Relaxed structures from a DFT study of H on S's site in free-standing monolayer 2H-MoS2

They can include metastable forms and reference structures, such as a clean host or a free molecule. Learned potentials proposed many of the starting structures, and made any amorphous part.

A slab (HMo36S71, charge +2, net moment 1 μB), relaxed in r2SCAN+rVV10:
108
Lattice="19.0338 0 0 -9.5169 16.4837 0 0 0 19" pbc="T T F"
S 0 1.831 7.882
S 3.164 1.856 7.941
S 15.87 1.857 7.942
S -1.604 4.559 7.941
S 1.604 4.558 7.941
S -7.956 15.562 7.942
S 7.957 15.562 7.941
S 6.34 1.841 7.99
S 9.518 1.839 7.999
S 12.695 1.841 7.991
S 4.763 4.581 7.991
S 7.932 4.582 8.005
S 11.103 4.582 8.005
S 14.271 4.581 7.992
S -3.179 7.317 7.991
S 0 7.317 7.975
S 3.179 7.317 7.99
S 6.349 7.324 8.005
S 9.517 7.325 8.011
S 12.685 7.324 8.005
S -4.765 10.069 7.999
S -1.59 10.068 7.989
S 1.59 10.068 7.989
S 4.765 10.069 7.998
S 7.934 10.07 8.005
S 11.1 10.07 8.005
S -6.356 12.819 7.99
S -3.179 12.819 7.989
S 0 12.82 7.989
S 3.179 12.82 7.989
S 6.356 12.82 7.99
S 9.517 12.815 7.991
S -4.765 15.571 7.974
S -1.588 15.574 7.989
S 1.59 15.574 7.989
S 4.766 15.572 7.975
Mo 0.001 0.042 9.469
Mo 3.136 0.021 9.498
Mo 6.333 0.006 9.536
Mo 9.518 0.003 9.545
Mo 12.702 0.007 9.537
Mo 15.899 0.021 9.498
Mo -1.549 2.726 9.47
Mo 1.55 2.726 9.47
Mo 4.739 2.748 9.539
Mo 14.296 2.748 9.54
Mo -3.164 5.477 9.539
Mo 0 5.451 9.498
Mo 3.164 5.476 9.538
Mo -1.586 8.227 9.537
Mo 1.586 8.227 9.536
Mo -3.175 10.987 9.545
Mo 0 10.983 9.54
Mo 3.176 10.987 9.545
Mo -4.771 13.743 9.537
Mo -1.59 13.739 9.54
Mo 1.591 13.738 9.54
Mo 4.771 13.743 9.537
Mo -7.942 13.753 9.538
Mo 7.942 13.753 9.539
Mo 7.925 2.749 9.553
Mo 11.11 2.749 9.554
Mo 6.341 5.492 9.557
Mo 9.517 5.494 9.563
Mo 12.693 5.492 9.558
Mo 4.758 8.235 9.553
Mo 7.931 8.241 9.563
Mo 11.103 8.241 9.563
Mo 14.276 8.235 9.554
Mo 6.35 10.993 9.553
Mo 9.517 10.993 9.557
Mo 12.684 10.993 9.553
H 0.002 1.829 10.45
S 3.1 1.832 11.055
S 6.324 1.83 11.096
S 9.517 1.83 11.103
S 12.71 1.83 11.097
S 15.935 1.831 11.056
S -1.55 4.516 11.055
S 1.551 4.515 11.055
S 4.745 4.571 11.101
S 7.926 4.574 11.113
S 11.108 4.574 11.113
S 14.289 4.571 11.102
S -3.161 7.309 11.097
S 0 7.283 11.074
S 3.161 7.309 11.096
S 6.339 7.323 11.112
S 9.517 7.326 11.118
S 12.695 7.323 11.113
S -4.757 10.074 11.104
S -1.584 10.062 11.092
S 1.585 10.062 11.091
S 4.758 10.074 11.103
S 7.93 10.079 11.112
S 11.104 10.079 11.113
S -6.354 12.84 11.096
S -3.181 12.827 11.092
S 0 12.82 11.09
S 3.181 12.827 11.092
S 6.354 12.839 11.096
S 9.517 12.836 11.102
S -7.967 15.631 11.055
S -4.794 15.589 11.074
S -1.596 15.571 11.092
S 1.597 15.571 11.092
S 4.796 15.589 11.074
S 7.969 15.63 11.055

A slab (HMo36S71, charge +1), relaxed in r2SCAN+rVV10:
108
Lattice="19.0338 0 0 -9.5169 16.4837 0 0 0 19" pbc="T T F"
S -0.001 1.831 7.879
S 3.166 1.856 7.938
S 15.868 1.857 7.94
S -1.605 4.561 7.94
S 1.604 4.56 7.939
S -7.956 15.561 7.938
S 7.956 15.561 7.939
S 6.342 1.841 7.986
S 9.518 1.838 7.995
S 12.693 1.841 7.988
S 4.765 4.582 7.988
S 7.933 4.583 8.002
S 11.102 4.583 8.003
S 14.269 4.582 7.99
S -3.179 7.319 7.988
S 0 7.32 7.972
S 3.179 7.319 7.987
S 6.35 7.325 8.001
S 9.517 7.326 8.008
S 12.685 7.325 8.003
S -4.764 10.069 7.996
S -1.589 10.069 7.985
S 1.59 10.069 7.985
S 4.765 10.069 7.995
S 7.934 10.069 8.001
S 11.101 10.069 8.002
S -6.354 12.817 7.986
S -3.177 12.818 7.985
S 0 12.82 7.985
S 3.178 12.819 7.985
S 6.354 12.818 7.986
S 9.517 12.813 7.988
S -4.763 15.57 7.971
S -1.587 15.572 7.984
S 1.588 15.572 7.985
S 4.764 15.571 7.972
Mo 0 0.041 9.466
Mo 3.138 0.02 9.495
Mo 6.335 0.006 9.534
Mo 9.517 0.002 9.543
Mo 12.7 0.006 9.536
Mo 15.898 0.02 9.497
Mo -1.55 2.726 9.468
Mo 1.55 2.726 9.466
Mo 4.74 2.748 9.536
Mo 14.294 2.748 9.538
Mo -3.164 5.478 9.538
Mo 0 5.453 9.497
Mo 3.164 5.478 9.537
Mo -1.586 8.229 9.536
Mo 1.586 8.229 9.535
Mo -3.174 10.987 9.544
Mo 0 10.984 9.539
Mo 3.175 10.987 9.544
Mo -4.769 13.742 9.535
Mo -1.59 13.738 9.538
Mo 1.59 13.738 9.538
Mo 4.77 13.742 9.535
Mo -7.941 13.751 9.536
Mo 7.942 13.751 9.536
Mo 7.926 2.749 9.552
Mo 11.109 2.749 9.553
Mo 6.342 5.492 9.556
Mo 9.517 5.494 9.563
Mo 12.692 5.493 9.557
Mo 4.758 8.236 9.552
Mo 7.931 8.241 9.563
Mo 11.103 8.241 9.563
Mo 14.276 8.236 9.553
Mo -6.348 10.992 9.553
Mo 6.349 10.992 9.552
Mo 9.517 10.992 9.556
H 0.001 1.83 10.448
S 3.102 1.832 11.053
S 6.326 1.829 11.096
S 9.517 1.829 11.105
S 12.709 1.829 11.097
S 15.933 1.831 11.055
S -1.551 4.517 11.054
S 1.552 4.516 11.054
S 4.746 4.571 11.101
S 7.926 4.574 11.115
S 11.107 4.574 11.116
S 14.288 4.571 11.103
S -3.161 7.31 11.098
S 0.001 7.285 11.074
S 3.161 7.31 11.096
S 6.339 7.324 11.114
S 9.517 7.326 11.121
S 12.695 7.324 11.116
S -4.756 10.074 11.106
S -1.584 10.063 11.094
S 1.584 10.063 11.093
S 4.757 10.074 11.105
S 7.93 10.079 11.114
S 11.104 10.079 11.115
S -6.352 12.838 11.096
S -3.179 12.827 11.093
S 0 12.82 11.092
S 3.18 12.827 11.093
S 6.353 12.838 11.096
S 9.517 12.835 11.101
S -7.967 15.63 11.053
S -4.792 15.588 11.073
S -1.595 15.57 11.093
S 1.596 15.57 11.093
S 4.794 15.588 11.073
S 7.968 15.628 11.053

A slab (HMo36S71, charge +1, net moment 2 μB), relaxed in r2SCAN+rVV10:
108
Lattice="19.0338 0 0 -9.5169 16.4837 0 0 0 19" pbc="T T F"
S 0 1.834 7.869
S 3.197 1.835 7.928
S 15.835 1.833 7.926
S -1.593 4.584 7.943
S 1.594 4.581 7.946
S 6.354 1.833 7.993
S 9.517 1.833 8.005
S 12.68 1.833 7.993
S 4.767 4.583 7.993
S 7.935 4.582 8.011
S 11.099 4.582 8.011
S 14.267 4.583 7.991
S -3.178 7.327 8.001
S 0.001 7.329 7.991
S 3.179 7.325 8.002
S 6.349 7.33 8.018
S 9.517 7.331 8.023
S 12.685 7.33 8.016
S -4.764 10.075 8.017
S -1.588 10.072 8.008
S 1.59 10.072 8.009
S 4.766 10.075 8.018
S 7.935 10.077 8.024
S 11.1 10.077 8.023
S -6.355 12.822 8.009
S -3.174 12.815 8.005
S 0.001 12.817 8.006
S 3.176 12.815 8.006
S 6.357 12.823 8.01
S 9.517 12.823 8.013
S -7.955 15.566 7.96
S -4.752 15.56 7.982
S -1.582 15.565 7.999
S 1.584 15.564 7.999
S 4.754 15.56 7.983
S 7.957 15.567 7.962
Mo 1.592 2.696 9.438
Mo 17.44 2.701 9.433
Mo 3.155 0.015 9.505
Mo 6.342 0.001 9.544
Mo 12.693 0.001 9.545
Mo 15.881 0.015 9.506
Mo 0.004 0.073 9.488
Mo 4.749 2.742 9.534
Mo 14.285 2.743 9.532
Mo -3.163 5.477 9.534
Mo 0.001 5.468 9.511
Mo 3.164 5.475 9.537
Mo 9.517 0 9.555
Mo 7.928 2.745 9.559
Mo 11.106 2.746 9.559
Mo 6.345 5.49 9.562
Mo 9.517 5.496 9.571
Mo 12.69 5.491 9.561
Mo -4.757 8.239 9.566
Mo -1.586 8.231 9.553
Mo 1.588 8.231 9.554
Mo 4.758 8.239 9.568
Mo 7.93 8.244 9.577
Mo 11.105 8.244 9.577
Mo -6.349 10.996 9.572
Mo -3.172 10.987 9.564
Mo 0.001 10.986 9.561
Mo 3.173 10.987 9.566
Mo 6.35 10.996 9.573
Mo 9.518 11 9.577
Mo -4.763 13.742 9.552
Mo -1.588 13.735 9.557
Mo 1.59 13.735 9.557
Mo 4.765 13.742 9.553
Mo -7.939 13.76 9.557
Mo 7.942 13.76 9.558
H 0.01 1.855 10.407
S -1.558 4.491 11.041
S 1.558 4.49 11.043
S 3.114 1.824 11.062
S 6.327 1.828 11.1
S 9.517 1.828 11.112
S 12.708 1.829 11.1
S 15.922 1.826 11.06
S 4.743 4.564 11.098
S 7.927 4.572 11.119
S 11.109 4.573 11.118
S 14.292 4.565 11.096
S -3.161 7.301 11.105
S 0 7.287 11.089
S 3.162 7.3 11.106
S 6.339 7.319 11.123
S 9.518 7.325 11.13
S 12.696 7.319 11.122
S -4.756 10.074 11.121
S -1.584 10.062 11.113
S 1.585 10.062 11.114
S 4.758 10.074 11.122
S 7.931 10.081 11.131
S 11.105 10.081 11.13
S -6.351 12.845 11.113
S -3.177 12.827 11.111
S 0 12.822 11.112
S 3.178 12.827 11.112
S 6.353 12.845 11.114
S 9.518 12.847 11.12
S -7.96 15.649 11.068
S -4.783 15.586 11.084
S -1.592 15.571 11.106
S 1.594 15.571 11.106
S 4.785 15.587 11.085
S 7.965 15.65 11.067

A slab (HMo36S71, net moment 3 μB), relaxed in r2SCAN+rVV10:
108
Lattice="19.0338 0 0 -9.5169 16.4837 0 0 0 19" pbc="T T F"
S 0.001 1.831 7.863
S 3.204 1.82 7.948
S 15.832 1.82 7.947
S -1.591 4.61 7.947
S 1.593 4.61 7.947
S -7.905 15.546 7.948
S 7.907 15.545 7.947
S 6.356 1.83 8.008
S 9.518 1.831 8.022
S 12.679 1.83 8.008
S 4.766 4.582 8.003
S 7.934 4.579 8.023
S 11.101 4.579 8.023
S 14.27 4.582 8.002
S -3.176 7.336 8.008
S 3.178 7.336 8.008
S 6.348 7.327 8.023
S 9.518 7.325 8.028
S 12.688 7.327 8.023
S 0.001 7.354 7.995
S -4.758 10.073 8.022
S -1.586 10.082 8.015
S 1.588 10.082 8.016
S 4.76 10.073 8.022
S 7.931 10.07 8.023
S 11.104 10.07 8.023
S -6.337 12.811 8.008
S -3.164 12.814 8.016
S 0.001 12.82 8.019
S 3.166 12.814 8.016
S 6.339 12.81 8.009
S 9.518 12.812 8.003
S -4.733 15.553 7.996
S -1.577 15.563 8.016
S 1.578 15.563 8.015
S 4.735 15.553 7.996
Mo 0 0.019 9.43
Mo -1.569 2.737 9.43
Mo 1.57 2.737 9.43
Mo 3.173 -0.001 9.516
Mo 15.863 -0.001 9.515
Mo 4.747 2.741 9.543
Mo 14.289 2.741 9.543
Mo -3.16 5.486 9.542
Mo 0.001 5.494 9.515
Mo 3.162 5.486 9.542
Mo -7.931 13.749 9.543
Mo 7.932 13.749 9.543
Mo 7.929 2.745 9.574
Mo 11.106 2.745 9.574
Mo 6.341 5.491 9.571
Mo 9.518 5.493 9.581
Mo 12.694 5.491 9.571
Mo -4.755 8.24 9.574
Mo -1.585 8.245 9.561
Mo 1.587 8.245 9.561
Mo 4.757 8.24 9.575
Mo 7.931 8.241 9.581
Mo 11.105 8.241 9.581
Mo -6.344 10.991 9.575
Mo -3.17 10.989 9.575
Mo 0.001 10.99 9.574
Mo 3.172 10.989 9.575
Mo 6.345 10.991 9.575
Mo 9.518 10.993 9.572
Mo -4.754 13.734 9.562
Mo -1.584 13.735 9.574
Mo 1.586 13.735 9.574
Mo 4.756 13.734 9.562
Mo -3.168 16.481 9.561
Mo 0.001 16.481 9.575
Mo 3.17 16.481 9.561
H -0.001 1.835 10.358
S 3.095 1.83 11.052
S 6.324 1.829 11.114
S 9.518 1.83 11.13
S 12.711 1.829 11.114
S 15.94 1.83 11.051
S -1.546 4.512 11.051
S 1.548 4.512 11.051
S 4.737 4.565 11.104
S 7.925 4.575 11.131
S 11.111 4.575 11.131
S 14.299 4.565 11.104
S -3.159 7.308 11.114
S 0.001 7.307 11.096
S 3.161 7.308 11.114
S 6.339 7.321 11.131
S 9.518 7.325 11.137
S 12.696 7.32 11.131
S -4.757 10.073 11.13
S -1.584 10.068 11.127
S 1.586 10.068 11.127
S 4.758 10.073 11.13
S 7.933 10.08 11.131
S 11.103 10.08 11.131
S -6.353 12.839 11.114
S -3.174 12.823 11.127
S 0.001 12.82 11.131
S 3.176 12.823 11.127
S 6.354 12.839 11.114
S 9.518 12.846 11.105
S -7.968 15.635 11.052
S -4.774 15.577 11.097
S -1.589 15.568 11.127
S 1.591 15.568 11.127
S 4.776 15.577 11.097
S 7.97 15.634 11.052

A slab (HMo36S71, charge +1), relaxed in HSE06:
108
Lattice="18.902 0 0 -9.451 16.3696 0 0 0 19" pbc="T T F"
S -0.001 1.82 7.892
S 3.142 1.845 7.949
S 15.76 1.846 7.949
S -1.594 4.528 7.949
S 1.594 4.528 7.949
S -7.902 15.455 7.949
S 7.903 15.454 7.949
S 6.298 1.828 7.993
S 9.451 1.826 8.001
S 12.604 1.828 7.994
S 4.731 4.55 7.994
S 7.878 4.551 8.006
S 11.025 4.551 8.006
S 14.171 4.551 7.995
S -3.157 7.269 7.994
S 0 7.27 7.98
S 3.157 7.269 7.993
S 6.305 7.275 8.005
S 9.451 7.276 8.01
S 12.597 7.275 8.006
S -4.731 10.001 8.001
S -1.578 10 7.992
S 1.578 10.001 7.991
S 4.731 10.001 8
S 7.879 10.001 8.005
S 11.024 10 8.006
S -6.309 12.73 7.993
S -3.155 12.731 7.992
S 0 12.732 7.992
S 3.155 12.731 7.991
S 6.31 12.73 7.993
S 9.451 12.726 7.994
S -4.73 15.463 7.98
S -1.576 15.465 7.992
S 1.577 15.465 7.992
S 4.731 15.464 7.98
Mo 0 0.041 9.469
Mo 3.116 0.021 9.499
Mo 6.291 0.006 9.534
Mo 9.451 0.003 9.542
Mo 12.612 0.007 9.535
Mo 15.788 0.021 9.499
Mo -1.541 2.709 9.471
Mo 1.541 2.709 9.469
Mo 4.708 2.73 9.536
Mo 7.871 2.73 9.549
Mo 11.031 2.73 9.55
Mo 14.195 2.73 9.537
Mo -3.142 5.441 9.537
Mo 0 5.416 9.499
Mo 3.143 5.441 9.536
Mo -1.575 8.173 9.535
Mo 1.575 8.173 9.534
Mo 4.725 8.18 9.549
Mo 14.177 8.18 9.55
Mo -6.305 10.917 9.549
Mo -3.152 10.912 9.542
Mo 0 10.909 9.538
Mo 3.153 10.912 9.542
Mo 6.305 10.917 9.549
Mo -4.736 13.647 9.534
Mo -1.579 13.644 9.538
Mo 1.579 13.644 9.538
Mo 4.736 13.647 9.534
Mo -7.886 13.657 9.536
Mo 7.886 13.656 9.536
Mo 6.298 5.455 9.552
Mo 9.451 5.457 9.558
Mo 12.604 5.455 9.553
Mo 7.876 8.185 9.557
Mo 11.026 8.185 9.558
Mo 9.451 10.916 9.552
H 0 1.82 10.459
S 3.082 1.82 11.049
S 1.542 4.489 11.049
S -7.91 15.519 11.049
S 7.911 15.518 11.049
S 6.283 1.818 11.088
S 9.451 1.818 11.095
S 12.619 1.818 11.088
S 15.819 1.819 11.05
S -1.542 4.49 11.05
S 4.714 4.541 11.092
S 7.872 4.544 11.103
S 11.03 4.545 11.103
S 14.188 4.541 11.093
S 0 7.238 11.066
S -3.14 7.261 11.088
S 3.14 7.261 11.088
S 6.296 7.274 11.103
S 9.451 7.276 11.108
S 12.606 7.274 11.103
S -4.724 10.005 11.095
S -1.573 9.995 11.085
S 1.574 9.995 11.085
S 4.724 10.005 11.095
S 7.875 10.009 11.103
S 11.027 10.009 11.103
S -6.308 12.748 11.088
S -3.157 12.738 11.085
S 0 12.732 11.084
S 3.158 12.739 11.085
S 6.308 12.748 11.088
S 9.451 12.745 11.093
S -4.758 15.48 11.066
S -1.584 15.463 11.085
S 1.584 15.463 11.085
S 4.759 15.479 11.066

A slab (HMo36S71, charge -1, net moment 2 μB), relaxed in r2SCAN+rVV10:
108
Lattice="19.0338 0 0 -9.5169 16.4837 0 0 0 19" pbc="T T F"
S 0.001 1.831 7.852
S 3.196 1.826 7.941
S 15.839 1.826 7.941
S -1.592 4.602 7.941
S 1.593 4.601 7.942
S 7.913 15.549 7.941
S -7.915 15.551 7.942
S 6.352 1.832 8.012
S 9.518 1.832 8.03
S 12.683 1.832 8.013
S 4.764 4.581 8.006
S 7.934 4.579 8.032
S 11.102 4.579 8.032
S 14.271 4.581 8.007
S -3.176 7.331 8.013
S 0 7.343 7.996
S 3.176 7.331 8.012
S 6.347 7.327 8.032
S 9.518 7.326 8.039
S 12.688 7.327 8.032
S -4.758 10.073 8.03
S -1.587 10.079 8.022
S 1.587 10.079 8.022
S 4.759 10.072 8.029
S 7.931 10.071 8.032
S 11.104 10.071 8.032
S -6.341 12.814 8.013
S -3.167 12.816 8.022
S 0 12.82 8.026
S 3.168 12.816 8.022
S 6.342 12.814 8.012
S 9.518 12.815 8.007
S -4.743 15.559 7.995
S -1.58 15.565 8.022
S 1.581 15.565 8.022
S 4.744 15.559 7.996
Mo -0.002 0.022 9.433
Mo -1.565 2.736 9.433
Mo 1.566 2.734 9.434
Mo 3.163 0.006 9.515
Mo 15.872 0.005 9.517
Mo 4.742 2.741 9.546
Mo 14.293 2.741 9.546
Mo -3.158 5.483 9.546
Mo 0 5.482 9.517
Mo 3.159 5.482 9.546
Mo -7.933 13.755 9.546
Mo 7.934 13.754 9.546
Mo 6.342 -0.001 9.565
Mo 12.692 -0.001 9.566
Mo 7.927 2.745 9.582
Mo 11.109 2.745 9.582
Mo 6.339 5.491 9.579
Mo 9.517 5.492 9.592
Mo 12.696 5.491 9.58
Mo -4.754 8.238 9.582
Mo -1.584 8.239 9.566
Mo 1.584 8.239 9.566
Mo 4.754 8.238 9.582
Mo 7.93 8.242 9.592
Mo 11.105 8.243 9.592
Mo -6.345 10.994 9.582
Mo -3.171 10.989 9.582
Mo 0 10.988 9.58
Mo 3.172 10.989 9.582
Mo 6.345 10.994 9.582
Mo 9.517 10.996 9.58
Mo -4.759 13.739 9.566
Mo -1.586 13.736 9.58
Mo 1.587 13.736 9.58
Mo 4.759 13.739 9.566
Mo 0 16.482 9.582
H 0.013 1.828 10.364
S 3.089 1.832 11.061
S 6.317 1.829 11.12
S 9.518 1.829 11.137
S 12.718 1.829 11.121
S 15.947 1.832 11.061
S -1.545 4.505 11.062
S 1.545 4.504 11.06
S 4.731 4.563 11.111
S 7.922 4.573 11.14
S 11.113 4.573 11.141
S 14.303 4.562 11.112
S -3.156 7.302 11.121
S 0.001 7.295 11.102
S 3.157 7.302 11.12
S 6.336 7.32 11.14
S 9.517 7.326 11.148
S 12.699 7.32 11.141
S -4.756 10.074 11.138
S -1.584 10.064 11.133
S 1.585 10.064 11.132
S 4.757 10.074 11.137
S 7.932 10.084 11.14
S 11.103 10.084 11.141
S -6.356 12.846 11.121
S -3.179 12.826 11.132
S 0 12.82 11.136
S 3.179 12.826 11.132
S 6.357 12.845 11.121
S 9.518 12.852 11.111
S -7.975 15.642 11.059
S -4.785 15.584 11.102
S -1.594 15.571 11.132
S 1.595 15.57 11.132
S 4.785 15.583 11.102
S 7.973 15.639 11.061

A slab (HMo36S71, charge -1), relaxed in r2SCAN+rVV10:
108
Lattice="19.0338 0 0 -9.5169 16.4837 0 0 0 19" pbc="T T F"
S -0.001 1.832 7.858
S 3.22 1.82 7.918
S 15.839 1.839 7.938
S 1.601 4.62 7.92
S 7.929 15.547 7.942
S 6.362 1.831 7.994
S 9.522 1.832 8.013
S 12.687 1.835 8.005
S -1.583 4.544 7.974
S 4.778 4.59 7.981
S 7.946 4.583 8.015
S 11.112 4.582 8.024
S 14.281 4.576 8.013
S -3.171 7.315 8.017
S -0.003 7.326 7.993
S 3.181 7.339 7.995
S 6.356 7.337 8.016
S 9.527 7.332 8.032
S 12.695 7.326 8.034
S -4.762 10.071 8.033
S -1.593 10.068 8.02
S 1.582 10.072 8.009
S 4.763 10.077 8.015
S 7.938 10.08 8.026
S 11.106 10.079 8.035
S -6.354 12.828 8.017
S -3.179 12.815 8.019
S -0.009 12.814 8.012
S 3.162 12.81 8.003
S 6.349 12.818 8.007
S 9.518 12.828 8.016
S 4.729 15.55 7.971
S -7.961 15.589 7.976
S -4.757 15.562 7.991
S -1.588 15.562 8.008
S 1.573 15.562 8.002
Mo 1.608 2.753 9.395
Mo 3.164 0.033 9.514
Mo 18.92 0.083 9.475
Mo 17.455 2.61 9.469
Mo 4.756 2.748 9.524
Mo 0.024 5.466 9.516
Mo 3.173 5.489 9.524
Mo 4.751 13.734 9.549
Mo 3.167 16.478 9.548
Mo 6.334 16.479 9.499
Mo 6.339 0.001 9.553
Mo 7.933 2.746 9.564
Mo 11.11 2.744 9.571
Mo 14.295 2.733 9.553
Mo -3.153 5.467 9.552
Mo 6.35 5.497 9.559
Mo 9.525 5.495 9.58
Mo 12.701 5.487 9.581
Mo -4.748 8.234 9.585
Mo -1.581 8.228 9.566
Mo 1.585 8.233 9.554
Mo 4.759 8.243 9.566
Mo 7.935 8.248 9.581
Mo 11.11 8.246 9.591
Mo -6.346 11.002 9.586
Mo -3.173 10.987 9.58
Mo -0.003 10.983 9.569
Mo 3.169 10.986 9.565
Mo 6.346 10.997 9.573
Mo 9.517 11.004 9.583
Mo -4.766 13.746 9.566
Mo -1.591 13.735 9.569
Mo 1.58 13.732 9.561
Mo -7.943 13.768 9.554
Mo 7.93 13.762 9.556
Mo -0.004 16.481 9.564
H 0.274 1.982 10.41
S 3.107 1.858 11.048
S -1.536 4.45 11.041
S 1.577 4.502 11.046
S -8.013 15.678 11.042
S 6.323 1.834 11.104
S 9.516 1.827 11.122
S 12.709 1.819 11.112
S 15.924 1.777 11.094
S 4.745 4.57 11.089
S 7.926 4.575 11.123
S 11.113 4.57 11.134
S 14.307 4.557 11.119
S -3.149 7.293 11.126
S 0.008 7.281 11.099
S 3.165 7.303 11.105
S 6.34 7.323 11.124
S 9.519 7.327 11.139
S 12.701 7.319 11.141
S -4.756 10.074 11.138
S -1.582 10.06 11.127
S 1.584 10.059 11.119
S 4.755 10.074 11.123
S 7.929 10.086 11.135
S 11.103 10.087 11.142
S -3.18 12.829 11.127
S -0.002 12.818 11.122
S 3.171 12.822 11.114
S 6.345 12.845 11.114
S -6.36 12.857 11.126
S 9.515 12.86 11.121
S -4.79 15.595 11.098
S -1.598 15.572 11.118
S 1.587 15.566 11.113
S 4.766 15.572 11.085
S 7.915 15.652 11.096

A slab (HMo36S71, charge -1), relaxed in HSE06:
108
Lattice="18.902 0 0 -9.451 16.3696 0 0 0 19" pbc="T T F"
S -0.004 1.819 7.866
S 3.201 1.807 7.926
S 15.728 1.828 7.945
S 1.589 4.592 7.928
S 7.875 15.439 7.949
S 6.319 1.819 8.002
S 9.457 1.82 8.022
S 12.599 1.823 8.014
S -1.573 4.512 7.983
S 14.181 4.545 8.022
S 4.746 4.559 7.989
S 7.891 4.552 8.023
S 11.035 4.55 8.033
S -3.149 7.264 8.025
S -0.004 7.275 8.002
S 3.159 7.29 8.003
S 6.313 7.286 8.024
S 9.461 7.282 8.04
S 12.606 7.276 8.043
S -4.73 10.002 8.041
S -1.583 9.999 8.028
S 1.57 10.002 8.017
S 4.73 10.008 8.023
S 7.883 10.011 8.035
S 11.028 10.01 8.044
S -6.311 12.74 8.026
S -3.158 12.727 8.028
S -0.01 12.725 8.02
S 3.139 12.721 8.011
S 6.305 12.73 8.016
S 9.451 12.74 8.025
S 4.694 15.442 7.978
S -7.907 15.484 7.987
S -4.725 15.455 8
S -1.578 15.455 8.016
S 1.561 15.454 8.01
Mo 1.6 2.733 9.394
Mo 3.143 0.034 9.515
Mo 18.786 0.082 9.476
Mo 17.33 2.591 9.469
Mo 4.725 2.731 9.524
Mo 0.023 5.428 9.516
Mo 3.152 5.452 9.524
Mo 4.718 13.639 9.549
Mo 3.144 16.364 9.548
Mo 6.288 16.364 9.497
Mo 6.295 0.002 9.553
Mo 7.878 2.728 9.564
Mo 11.033 2.725 9.571
Mo 14.195 2.714 9.554
Mo -3.133 5.43 9.553
Mo 12.612 5.449 9.581
Mo 6.306 5.46 9.559
Mo 9.458 5.457 9.58
Mo -4.716 8.177 9.585
Mo -1.571 8.171 9.566
Mo 1.574 8.177 9.554
Mo 4.727 8.186 9.565
Mo 7.88 8.192 9.581
Mo 11.032 8.189 9.591
Mo -6.303 10.926 9.586
Mo -3.152 10.911 9.58
Mo -0.003 10.907 9.569
Mo 3.146 10.91 9.565
Mo 6.302 10.921 9.573
Mo 9.45 10.928 9.583
Mo -1.581 13.64 9.569
Mo 1.569 13.637 9.561
Mo -7.89 13.672 9.555
Mo -4.734 13.651 9.566
Mo 7.874 13.668 9.557
Mo -0.004 16.367 9.564
H 0.284 1.96 10.407
S 3.087 1.847 11.04
S -1.527 4.421 11.034
S 1.568 4.471 11.037
S -7.957 15.568 11.036
S 6.28 1.823 11.095
S 9.45 1.815 11.114
S 12.621 1.806 11.104
S 15.812 1.762 11.087
S 4.713 4.539 11.081
S 7.871 4.544 11.115
S 11.035 4.539 11.126
S 14.207 4.526 11.111
S -3.128 7.243 11.117
S 0.008 7.231 11.09
S 3.143 7.253 11.096
S 6.296 7.272 11.116
S 9.453 7.277 11.131
S 12.612 7.268 11.133
S -4.724 10.005 11.13
S -1.572 9.99 11.119
S 1.573 9.99 11.111
S 4.722 10.004 11.115
S 7.873 10.016 11.128
S 11.026 10.018 11.134
S -3.159 12.741 11.118
S -0.003 12.73 11.113
S 3.149 12.733 11.105
S -6.317 12.769 11.118
S 6.3 12.756 11.106
S 9.449 12.771 11.114
S -4.757 15.488 11.09
S -1.587 15.464 11.11
S 1.576 15.458 11.105
S 4.732 15.465 11.076
S 7.856 15.545 11.088
